Relaxed structures from a DFT study of Te on Si's site at the coherent twin boundary on (111) in SiC (F-43m)

They can include metastable forms and reference structures, such as a clean host or a free molecule. Learned potentials proposed many of the starting structures, and made any amorphous part.

A guest at one site (C168Si167Te), relaxed in r2SCAN:
336
Lattice="9.2414 -5.3355 0 0 10.671 0 0 0 35.2273" pbc="T T T"
C 4.628 -2.665 1.868
C 7.708 -2.663 1.869
C 0.006 0.004 1.868
C 3.086 0.004 1.867
C 6.165 0.006 1.863
C 1.546 2.672 1.867
C 4.627 2.672 1.867
C 7.709 2.673 1.868
C 0.006 5.341 1.868
C 3.087 5.337 1.863
C 6.169 5.341 1.868
C 1.548 8.007 1.869
Si 6.169 -3.552 2.496
Si 1.547 -0.884 2.494
Si 4.628 -0.886 2.49
Si 7.704 -0.881 2.489
Si 0.007 1.782 2.494
Si 3.087 1.783 2.492
Si 6.169 1.784 2.49
Si 1.546 4.451 2.49
Si 4.63 4.451 2.49
Si 7.709 4.451 2.496
Si 0.008 7.119 2.496
Si 3.088 7.113 2.489
C 6.172 -3.551 4.385
C 1.549 -0.884 4.382
C 4.628 -0.885 4.376
C 7.701 -0.876 4.371
C 0.009 1.784 4.382
C 3.091 1.785 4.379
C 6.173 1.787 4.375
C 1.547 4.451 4.376
C 4.634 4.453 4.375
C 7.712 4.453 4.385
C 0.011 7.121 4.385
C 3.091 7.108 4.371
Si 7.712 -4.44 5.012
Si 6.168 -1.77 5.008
Si 9.236 -1.766 4.988
Si 1.552 0.897 5.005
Si 4.637 0.898 4.995
Si 7.709 0.899 5.007
Si 3.095 3.568 4.995
Si 6.171 3.563 5.007
Si 1.55 6.227 5.008
Si 4.633 6.228 5.007
Si 0.01 8.899 5.012
Si 3.089 8.882 4.988
C 7.716 -4.441 6.904
C 6.168 -1.77 6.899
C 9.226 -1.759 6.861
C 1.566 0.905 6.91
C 4.646 0.899 6.875
C 7.712 0.903 6.896
C 3.101 3.575 6.875
C 6.172 3.564 6.896
C 1.551 6.227 6.899
C 4.637 6.228 6.896
C 0.012 8.903 6.904
C 3.089 8.87 6.861
Si 4.633 -2.669 7.529
Si 7.708 -2.658 7.526
Si 0.021 0.012 7.525
Si 3.13 -0.031 7.461
Si 6.178 0.009 7.534
Si 1.537 2.727 7.461
Si 4.63 2.673 7.519
Si 7.71 2.679 7.534
Si 0.005 5.348 7.529
Si 3.096 5.347 7.534
Si 6.174 5.338 7.534
Si 1.551 8.005 7.526
C 3.286 -0.176 9.298
C 1.49 2.935 9.298
C 7.708 -2.656 9.425
C 0.005 0.003 9.434
C 6.2 0.01 9.43
C 9.235 0.049 9.43
C 4.622 2.669 9.413
C 7.709 2.69 9.432
C 6.184 5.332 9.432
C 3.108 5.365 9.43
C 1.553 8.005 9.425
C 4.659 7.974 9.43
Si 7.703 -4.426 10.076
Si 6.169 -1.772 10.061
Si 9.196 -1.707 10.055
Si 4.663 0.891 10.06
Si 7.71 0.917 10.066
Si 3.102 3.593 10.06
Si 6.165 3.56 10.06
Si 1.549 6.229 10.061
Si 4.649 6.219 10.066
Si 3.119 8.818 10.055
Si 0.018 8.885 10.076
Te 1.791 1.035 10.184
C 6.152 -1.784 11.949
C 1.531 6.221 11.949
C 9.231 -1.787 11.951
C 4.608 0.872 11.953
C 7.691 0.887 11.954
C 6.147 3.55 11.951
C 9.228 3.54 11.96
C 3.059 3.555 11.953
C 4.613 6.218 11.954
C 7.68 6.222 11.96
C 3.067 8.888 11.951
C 1.447 0.836 12.247
Si 4.614 -0.897 12.589
Si 7.684 -0.89 12.588
Si 3.081 1.779 12.61
Si 6.149 1.77 12.589
Si 9.23 1.764 12.588
Si 1.529 4.445 12.589
Si 4.607 4.441 12.589
Si 7.69 4.44 12.588
Si 3.071 7.1 12.588
Si 6.142 7.112 12.588
Si 9.169 -3.55 12.661
Si 1.509 9.716 12.661
C 9.209 -3.543 14.525
C 4.608 -0.896 14.475
C 7.686 -0.892 14.475
C 3.077 1.777 14.499
C 6.149 1.776 14.475
C 9.232 1.769 14.477
C 1.528 4.44 14.475
C 4.612 4.438 14.475
C 7.693 4.442 14.473
C 3.07 7.102 14.475
C 6.148 7.112 14.477
C 1.536 9.747 14.525
Si 7.676 -2.661 15.13
Si 3.073 -0.01 15.119
Si 6.147 -0.002 15.102
Si 9.229 -0.01 15.106
Si 1.527 2.667 15.119
Si 4.614 2.664 15.115
Si 7.691 2.662 15.104
Si 3.071 5.325 15.102
Si 6.151 5.33 15.104
Si 9.231 5.33 15.115
Si 1.533 7.979 15.13
Si 4.606 7.998 15.106
C 7.68 -2.668 17.008
C 3.071 -0.006 17.001
C 6.148 -0.004 16.991
C 9.23 -0.008 16.992
C 1.53 2.664 17.001
C 4.614 2.664 16.999
C 7.692 2.662 16.99
C 3.07 5.327 16.991
C 6.151 5.331 16.99
C 9.229 5.329 17
C 1.529 7.986 17.008
C 4.608 7.998 16.992
Si 6.144 -1.781 17.626
Si 9.229 -1.784 17.624
Si 1.53 0.884 17.624
Si 4.61 0.885 17.624
Si 7.69 0.884 17.618
Si 9.231 3.549 17.624
Si 3.072 3.551 17.624
Si 6.153 3.553 17.62
Si 1.529 6.212 17.626
Si 4.61 6.219 17.618
Si 7.688 6.221 17.624
Si 3.069 8.885 17.624
C 6.148 -1.781 19.51
C 9.231 -1.783 19.509
C 1.531 0.884 19.509
C 4.612 0.885 19.508
C 7.692 0.884 19.505
C 3.072 3.552 19.508
C 6.154 3.553 19.506
C 9.232 3.551 19.509
C 1.531 6.216 19.51
C 4.611 6.22 19.505
C 7.691 6.22 19.509
C 3.071 8.887 19.509
Si 9.232 -3.562 20.134
Si 4.61 -0.893 20.136
Si 7.691 -0.893 20.134
Si 3.072 1.774 20.133
Si 6.153 1.774 20.133
Si 9.233 1.772 20.133
Si 1.531 4.44 20.136
Si 4.613 4.442 20.133
Si 7.693 4.442 20.134
Si 3.071 7.108 20.134
Si 6.151 7.11 20.133
Si 1.531 9.777 20.134
C 9.234 -3.561 22.02
C 4.612 -0.892 22.021
C 7.693 -0.893 22.019
C 3.073 1.775 22.019
C 6.154 1.775 22.019
C 9.234 1.774 22.019
C 1.533 4.441 22.021
C 4.614 4.443 22.019
C 7.694 4.443 22.02
C 3.073 7.11 22.019
C 6.153 7.111 22.019
C 1.533 9.778 22.02
Si 7.694 -2.671 22.644
Si 3.073 -0.003 22.645
Si 6.154 -0.003 22.645
Si 9.234 -0.004 22.645
Si 1.533 2.664 22.645
Si 4.614 2.664 22.644
Si 7.694 2.664 22.645
Si 3.074 5.331 22.645
Si 6.154 5.332 22.645
Si 9.234 5.332 22.645
Si 1.533 7.999 22.644
Si 4.613 8 22.645
C 7.696 -2.67 24.53
C 3.075 -0.002 24.53
C 6.156 -0.002 24.53
C 9.236 -0.003 24.53
C 1.535 2.665 24.53
C 4.616 2.665 24.529
C 7.696 2.665 24.53
C 3.075 5.333 24.53
C 6.156 5.333 24.53
C 9.236 5.333 24.53
C 1.535 8.001 24.53
C 4.615 8.001 24.53
Si 6.156 -1.781 25.16
Si 9.236 -1.781 25.16
Si 1.535 0.887 25.161
Si 4.616 0.887 25.16
Si 7.696 0.887 25.16
Si 3.076 3.555 25.16
Si 6.156 3.555 25.16
Si 9.237 3.555 25.16
Si 1.535 6.222 25.16
Si 4.616 6.222 25.16
Si 7.696 6.223 25.16
Si 3.076 8.89 25.16
C 6.158 -1.78 27.051
C 9.239 -1.78 27.051
C 1.537 0.888 27.051
C 4.618 0.888 27.051
C 7.698 0.888 27.051
C 3.078 3.556 27.051
C 6.158 3.556 27.051
C 9.239 3.556 27.051
C 1.538 6.224 27.051
C 4.618 6.224 27.051
C 7.698 6.224 27.051
C 3.078 8.891 27.051
Si 7.699 -2.669 27.675
Si 3.078 -0.001 27.675
Si 6.158 -0.001 27.675
Si 9.239 -0.001 27.675
Si 1.538 2.667 27.675
Si 4.618 2.667 27.675
Si 7.699 2.667 27.675
Si 3.078 5.335 27.675
Si 6.159 5.335 27.675
Si 9.239 5.335 27.675
Si 1.538 8.002 27.675
Si 4.618 8.002 27.675
C 4.62 -2.668 29.56
C 7.701 -2.667 29.56
C 0 0 29.56
C 3.08 0 29.56
C 6.16 0 29.56
C 1.54 2.668 29.56
C 4.62 2.668 29.56
C 7.701 2.668 29.56
C 0 5.336 29.56
C 3.08 5.336 29.56
C 6.161 5.336 29.56
C 1.54 8.003 29.56
Si 6.161 -3.557 30.186
Si 1.54 -0.889 30.186
Si 4.621 -0.889 30.186
Si 7.701 -0.889 30.186
Si 0 1.779 30.186
Si 3.08 1.779 30.185
Si 6.161 1.779 30.186
Si 1.54 4.447 30.186
Si 4.621 4.447 30.186
Si 7.701 4.447 30.186
Si 0 7.115 30.186
Si 3.08 7.114 30.186
C 6.163 -3.556 32.072
C 1.542 -0.888 32.072
C 4.623 -0.888 32.072
C 7.703 -0.888 32.072
C 0.002 1.78 32.072
C 3.082 1.78 32.071
C 6.163 1.78 32.072
C 1.542 4.448 32.072
C 4.623 4.448 32.072
C 7.703 4.448 32.072
C 0.002 7.116 32.072
C 3.082 7.115 32.072
Si 7.704 -4.444 32.697
Si 3.083 -1.777 32.697
Si 6.163 -1.777 32.697
Si 1.542 0.891 32.697
Si 4.622 0.891 32.696
Si 7.703 0.891 32.697
Si 0.002 3.559 32.697
Si 3.083 3.558 32.696
Si 6.163 3.559 32.698
Si 1.542 6.227 32.697
Si 4.623 6.226 32.697
Si 0.002 8.894 32.697
C 7.706 -4.443 34.583
C 3.085 -1.776 34.584
C 6.165 -1.776 34.583
C 1.544 0.892 34.583
C 4.624 0.892 34.582
C 7.705 0.893 34.583
C 0.004 3.56 34.584
C 3.084 3.559 34.582
C 6.165 3.56 34.584
C 1.544 6.228 34.583
C 4.625 6.227 34.583
C 0.005 8.896 34.583
Si 4.626 -2.665 35.209
Si 7.706 -2.664 35.209
Si 0.004 0.003 35.209
Si 3.085 0.003 35.208
Si 6.164 0.004 35.206
Si 1.545 2.671 35.208
Si 4.625 2.671 35.208
Si 7.707 2.671 35.209
Si 0.004 5.34 35.209
Si 3.085 5.337 35.206
Si 6.166 5.339 35.209
Si 1.545 8.006 35.209

A guest at one site (C168Si167Te), relaxed in r2SCAN:
336
Lattice="9.2414 -5.3355 0 0 10.671 0 0 0 35.2273" pbc="T T T"
C 7.693 -2.664 1.864
C 3.072 0.003 1.865
C 6.151 0.004 1.865
C 9.233 0 1.86
C 1.532 2.671 1.865
C 4.612 2.672 1.866
C 7.692 2.669 1.865
C 3.073 5.34 1.865
C 6.155 5.341 1.86
C 9.234 5.338 1.865
C 1.531 8.006 1.866
C 4.611 8.008 1.865
Si 6.151 -3.552 2.488
Si 9.233 -3.554 2.489
Si 1.532 -0.885 2.491
Si 4.611 -0.885 2.493
Si 7.691 -0.885 2.488
Si 3.072 1.781 2.491
Si 6.151 1.782 2.493
Si 9.232 1.776 2.486
Si 7.692 4.449 2.488
Si 1.532 4.45 2.488
Si 4.616 4.453 2.486
Si 3.071 7.118 2.493
C 9.229 -3.551 4.376
C 6.147 -3.549 4.372
C 4.608 -0.884 4.382
C 7.686 -0.883 4.372
C 3.07 1.783 4.379
C 6.148 1.784 4.382
C 9.229 1.771 4.369
C 7.692 4.449 4.373
C 1.532 4.45 4.373
C 4.62 4.458 4.369
C 3.068 7.12 4.382
C 1.53 9.786 4.379
Si 3.069 -1.773 5.009
Si 6.149 -1.773 5.004
Si 9.225 -1.769 4.993
Si 1.527 0.895 5.003
Si 4.609 0.894 5.009
Si 7.688 0.891 5.005
Si 9.232 3.546 4.985
Si 3.084 3.569 4.985
Si 6.153 3.564 5.006
Si 1.529 6.226 5.006
Si 4.611 6.233 5.005
Si 7.683 6.232 4.993
C 3.067 -1.769 6.901
C 6.148 -1.772 6.893
C 9.219 -1.762 6.872
C 1.513 0.904 6.907
C 4.604 0.894 6.901
C 7.683 0.891 6.893
C 9.231 3.533 6.858
C 3.095 3.576 6.858
C 6.153 3.565 6.897
C 1.528 6.226 6.896
C 4.609 6.238 6.893
C 7.674 6.233 6.872
Si 4.61 -2.658 7.532
Si 7.691 -2.663 7.516
Si 3.058 0.012 7.524
Si 6.146 0.002 7.532
Si 9.224 0.01 7.531
Si 1.542 2.725 7.457
Si 4.612 2.676 7.523
Si 7.687 2.666 7.527
Si 3.074 5.347 7.526
Si 6.143 5.343 7.531
Si 9.192 5.303 7.458
Si 1.527 8.004 7.523
C 1.589 2.932 9.295
C 9.036 5.159 9.295
C 7.698 -2.667 9.409
C 4.611 -2.646 9.43
C 3.074 0.003 9.432
C 6.136 -0.004 9.43
C 9.213 0.028 9.427
C 7.662 2.638 9.427
C 4.612 2.678 9.423
C 6.121 5.345 9.427
C 3.085 5.383 9.427
C 1.526 8.004 9.422
Si 6.155 -1.776 10.057
Si 9.218 -1.745 10.058
Si 4.616 0.908 10.073
Si 7.672 0.882 10.063
Si 9.202 3.483 10.052
Si 3.124 3.626 10.052
Si 6.152 3.563 10.058
Si 1.53 6.229 10.058
Si 7.66 6.226 10.058
Si 4.611 6.251 10.063
Si 3.061 8.885 10.073
Te 1.281 1.038 10.185
C 6.173 -1.787 11.948
C 3.089 3.547 11.949
C 6.168 3.551 11.947
C 1.548 6.22 11.947
C 0.012 8.887 11.949
C 4.641 0.886 11.957
C 7.708 0.882 11.951
C 0.019 3.555 11.951
C 4.629 6.221 11.951
C 7.711 6.207 11.951
C 3.092 8.875 11.958
C 1.633 0.834 12.246
Si 9.24 -3.557 12.605
Si 4.631 -0.897 12.585
Si 7.714 -0.895 12.586
Si 6.178 1.776 12.585
Si 1.549 4.444 12.586
Si 4.635 4.444 12.585
Si 7.706 4.437 12.586
Si 0.007 7.1 12.585
Si 3.09 7.098 12.585
Si 6.171 7.104 12.586
Si 3.152 1.784 12.658
Si 1.57 9.715 12.658
C 6.171 -3.56 14.472
C 4.627 -0.894 14.471
C 7.708 -0.899 14.472
C 0.002 1.776 14.495
C 3.112 1.791 14.523
C 6.172 1.775 14.474
C 1.551 4.439 14.472
C 4.634 4.443 14.472
C 7.712 4.439 14.472
C 0.008 7.101 14.472
C 3.088 7.103 14.474
C 1.543 9.746 14.523
Si 7.706 -2.672 15.113
Si 3.089 -0.007 15.113
Si 6.169 -0.006 15.101
Si 1.551 2.666 15.115
Si 4.644 2.674 15.127
Si 7.714 2.661 15.103
Si 0.008 5.324 15.099
Si 3.091 5.325 15.103
Si 6.173 5.332 15.099
Si 1.545 7.977 15.127
Si 4.629 7.997 15.101
Si 0.006 10.66 15.116
C 7.706 -2.672 16.996
C 3.09 -0.008 16.997
C 6.169 -0.006 16.988
C 1.549 2.663 16.998
C 4.639 2.666 17.005
C 7.712 2.661 16.99
C 0.008 5.326 16.988
C 3.09 5.326 16.99
C 6.171 5.33 16.988
C 1.549 7.985 17.005
C 4.628 7.997 16.988
C 0.007 10.664 16.998
Si 7.709 -4.451 17.621
Si 6.167 -1.784 17.618
Si 1.548 0.883 17.621
Si 4.631 0.884 17.621
Si 7.71 0.882 17.616
Si 0.007 3.55 17.621
Si 3.091 3.55 17.621
Si 6.176 3.554 17.624
Si 1.549 6.211 17.624
Si 4.629 6.218 17.616
Si 0.01 8.884 17.621
Si 3.089 8.883 17.622
C 6.166 -1.783 19.504
C 1.548 0.883 19.506
C 4.629 0.884 19.506
C 7.708 0.883 19.502
C 0.006 3.551 19.506
C 3.088 3.551 19.507
C 6.172 3.554 19.508
C 1.547 6.215 19.508
C 4.628 6.219 19.502
C 7.708 6.219 19.506
C 0.007 8.886 19.507
C 3.088 8.886 19.506
Si 4.627 -0.895 20.132
Si 7.707 -0.895 20.13
Si 0.006 1.773 20.131
Si 3.088 1.773 20.132
Si 6.169 1.774 20.13
Si 1.547 4.439 20.133
Si 4.629 4.441 20.131
Si 7.709 4.442 20.133
Si 0.007 7.107 20.131
Si 3.087 7.107 20.13
Si 6.167 7.109 20.13
Si 1.547 9.776 20.132
C 4.626 -0.894 22.017
C 7.706 -0.894 22.016
C 0.005 1.774 22.017
C 3.086 1.774 22.017
C 6.167 1.774 22.016
C 1.545 4.44 22.018
C 4.626 4.442 22.017
C 7.707 4.442 22.018
C 0.005 7.109 22.017
C 3.086 7.109 22.016
C 6.166 7.11 22.016
C 1.545 9.777 22.017
Si 7.706 -2.672 22.642
Si 3.085 -0.005 22.642
Si 6.166 -0.004 22.642
Si 1.545 2.663 22.643
Si 4.626 2.663 22.642
Si 7.706 2.663 22.642
Si 0.005 5.33 22.642
Si 3.085 5.331 22.642
Si 6.166 5.331 22.642
Si 1.545 7.998 22.642
Si 4.625 7.999 22.642
Si 0.005 10.667 22.643
C 7.704 -2.671 24.527
C 3.083 -0.004 24.527
C 6.164 -0.003 24.527
C 1.543 2.664 24.528
C 4.624 2.664 24.527
C 7.704 2.664 24.527
C 0.003 5.332 24.527
C 3.083 5.332 24.527
C 6.164 5.332 24.527
C 1.543 8 24.527
C 4.624 8 24.527
C 0.003 10.668 24.528
Si 6.163 -1.782 25.157
Si 1.543 0.886 25.158
Si 4.623 0.886 25.157
Si 7.704 0.886 25.158
Si 0.003 3.554 25.157
Si 3.083 3.554 25.157
Si 6.164 3.554 25.157
Si 1.543 6.221 25.157
Si 4.623 6.221 25.158
Si 7.704 6.222 25.158
Si 0.003 8.889 25.157
Si 3.083 8.889 25.157
C 6.161 -1.781 27.048
C 1.541 0.887 27.049
C 4.621 0.887 27.048
C 7.702 0.887 27.048
C 0.001 3.555 27.048
C 3.081 3.555 27.048
C 6.162 3.555 27.048
C 1.541 6.223 27.048
C 4.621 6.223 27.048
C 7.702 6.223 27.048
C 0.001 8.89 27.048
C 3.081 8.89 27.048
Si 7.701 -2.67 27.672
Si 3.081 -0.002 27.672
Si 6.161 -0.002 27.672
Si 1.541 2.666 27.672
Si 4.621 2.666 27.672
Si 7.701 2.666 27.672
Si 0 5.334 27.672
Si 3.081 5.334 27.672
Si 6.161 5.334 27.672
Si 1.54 8.001 27.672
Si 4.621 8.001 27.672
Si 0 10.669 27.672
C 7.7 -2.669 29.557
C 3.079 -0.001 29.558
C 6.159 -0.001 29.557
C 9.24 -0.001 29.557
C 1.539 2.667 29.557
C 4.619 2.667 29.557
C 7.699 2.667 29.557
C 3.079 5.335 29.557
C 6.159 5.335 29.557
C 9.24 5.335 29.557
C 1.539 8.002 29.557
C 4.619 8.003 29.557
Si 9.24 -3.558 30.183
Si 4.619 -0.89 30.183
Si 7.699 -0.89 30.183
Si 3.078 1.778 30.183
Si 6.159 1.778 30.183
Si 9.239 1.778 30.183
Si 1.538 4.446 30.183
Si 4.619 4.446 30.183
Si 7.699 4.446 30.183
Si 3.078 7.113 30.183
Si 6.159 7.114 30.183
Si 1.538 9.781 30.183
C 9.238 -3.557 32.068
C 4.617 -0.889 32.069
C 7.697 -0.889 32.069
C 3.077 1.779 32.069
C 6.157 1.779 32.069
C 9.237 1.779 32.069
C 1.537 4.447 32.069
C 4.617 4.447 32.069
C 7.697 4.447 32.069
C 3.077 7.115 32.069
C 6.157 7.115 32.069
C 1.536 9.782 32.069
Si 6.157 -1.778 32.695
Si 9.237 -1.778 32.694
Si 1.536 0.89 32.694
Si 4.616 0.89 32.695
Si 7.697 0.89 32.694
Si 3.076 3.558 32.695
Si 6.157 3.558 32.694
Si 9.237 3.558 32.695
Si 1.536 6.226 32.694
Si 4.617 6.226 32.694
Si 7.697 6.226 32.694
Si 3.076 8.893 32.695
C 7.696 -4.444 34.579
C 6.155 -1.776 34.581
C 9.236 -1.778 34.579
C 1.534 0.891 34.58
C 4.614 0.891 34.581
C 7.695 0.891 34.58
C 3.075 3.559 34.581
C 6.155 3.559 34.58
C 9.235 3.558 34.581
C 1.534 6.227 34.58
C 4.615 6.227 34.58
C 3.074 8.895 34.581
Si 7.695 -2.666 35.205
Si 3.074 0.002 35.206
Si 6.154 0.003 35.206
Si 9.235 0.001 35.204
Si 1.534 2.67 35.206
Si 4.614 2.67 35.207
Si 7.694 2.669 35.206
Si 3.074 5.339 35.206
Si 6.156 5.338 35.204
Si 9.235 5.337 35.206
Si 1.534 8.005 35.207
Si 4.613 8.006 35.206
